Relaxed structures: P6422 TaSi2(0001) on Fm-3m Pd(111)

1 cell of TaSi2(0001) on 3 of Pd(111), with [2-1-10] along [1-21]; the film is strained by +0.1% and +0.1% in the plane and +0.1% along its normal. The learned potential PET-MAD placed the film on the substrate, for up to three pairs of terminations. DFT then relaxed up to 6 Å on each side of the interface, with the rest of the substrate held and the rest of the film rigid, and the same atoms of each slab alone.

The interface (18 Pd, 12 Si and 6 Ta atoms), relaxed in r2SCAN+rVV10:
36
Lattice="0 4.7731 0 -4.1336 -2.3866 0 0 0 38.4" pbc="T T F"
Pd -4.131 0.795 7.118
Pd -1.375 0.795 7.118
Pd -2.753 3.182 7.118
Pd -4.133 -0.799 9.373
Pd -2.755 1.588 9.373
Pd -1.377 3.974 9.373
Pd -2.756 0 11.6
Pd 0 0 11.6
Pd -1.378 2.387 11.6
Pd -2.753 -1.584 13.845
Pd -1.378 0.799 13.825
Pd 0 3.19 13.845
Pd -1.376 -0.774 16.091
Pd -2.752 1.609 16.088
Pd -0.011 1.605 16.081
Pd -4.115 -2.361 18.399
Pd -2.754 0.011 18.356
Pd -1.355 2.405 18.405
Si -2.807 3.138 20.342
Si -0.05 3.198 20.345
Ta -1.461 0.763 20.555
Ta -3.519 -0.43 22.596
Si -2.104 2.04 22.654
Si -0.793 4.262 22.653
Si -2.108 -0.469 24.817
Ta -3.512 1.959 24.835
Si -0.785 2.003 24.818
Ta -1.447 0.766 27.022
Si -2.767 3.15 27.02
Si -0.127 3.158 27.019
Ta -3.513 -0.426 29.189
Si -2.098 2.017 29.185
Si -0.791 4.29 29.182
Ta -3.512 1.963 31.279
Si -2.085 -0.404 31.384
Si -0.809 1.95 31.39

The strained slab of P6422 TaSi2(0001) alone (12 Si and 6 Ta atoms), relaxed in r2SCAN+rVV10:
18
Lattice="0 4.7731 0 -4.1336 -2.3866 0 0 0 24" pbc="T T F"
Si -2.893 -1.633 6.435
Si -4.118 0.773 6.435
Ta -1.438 0.763 6.599
Ta -3.507 -0.431 8.724
Si -2.091 2.028 8.687
Si -0.789 4.27 8.687
Si -2.089 -0.479 10.889
Ta -3.507 1.956 10.89
Si -0.792 2.004 10.889
Ta -1.44 0.762 13.09
Si -2.761 3.145 13.088
Si -0.12 3.154 13.087
Si -0.784 4.285 15.25
Ta -3.506 -0.43 15.257
Si -2.092 2.013 15.253
Ta -3.506 1.959 17.347
Si -2.078 -0.408 17.452
Si -0.803 1.946 17.458
